Relaxed crystal structures

Sn(IO3)4 (P-1), relaxed in r2SCAN+rVV10:
{"group": "P-1", "cell": {"a": 5.055, "b": 6.196, "c": 8.338, "alpha": 88.43, "beta": 88.81, "gamma": 89.27}, "sites": [["Sn", "1a", 0, 0, 0], ["I", "2i", 0.0142, 0.2945, 0.6544], ["I", "2i", 0.4969, 0.2293, 0.2598], ["O", "2i", 0.1434, 0.2516, 0.8605], ["O", "2i", 0.1584, 0.5631, 0.6209], ["O", "2i", 0.2143, 0.0564, 0.2], ["O", "2i", 0.2672, 0.1377, 0.5533], ["O", "2i", 0.3057, 0.7996, 0.926], ["O", "2i", 0.3479, 0.4819, 0.2094]]}

Ba(IO3)2 (P-3), relaxed in r2SCAN+rVV10:
{"group": "P-3", "cell": {"a": 6.309, "c": 4.626}, "sites": [["Ba", "1a", 0, 0, 0], ["I", "2d", "1/3", "2/3", 0.4745], ["O", "6g", 0.3109, 0.404, 0.284]]}

Ca(IO3)2 (P-3), relaxed in r2SCAN+rVV10:
{"group": "P-3", "cell": {"a": 6.012, "c": 4.203}, "sites": [["Ca", "1a", 0, 0, 0], ["I", "2d", "1/3", "2/3", 0.4776], ["O", "6g", 0.2966, 0.3864, 0.2618]]}

Sr(IO3)2 (P-3c1), relaxed in r2SCAN+rVV10:
{"group": "P-3c1", "cell": {"a": 6.016, "c": 9.795}, "sites": [["Sr", "2a", 0, 0, 0.25], ["I", "4d", "1/3", "2/3", 0.4836], ["O", "12g", 0.302, 0.3888, 0.3921]]}
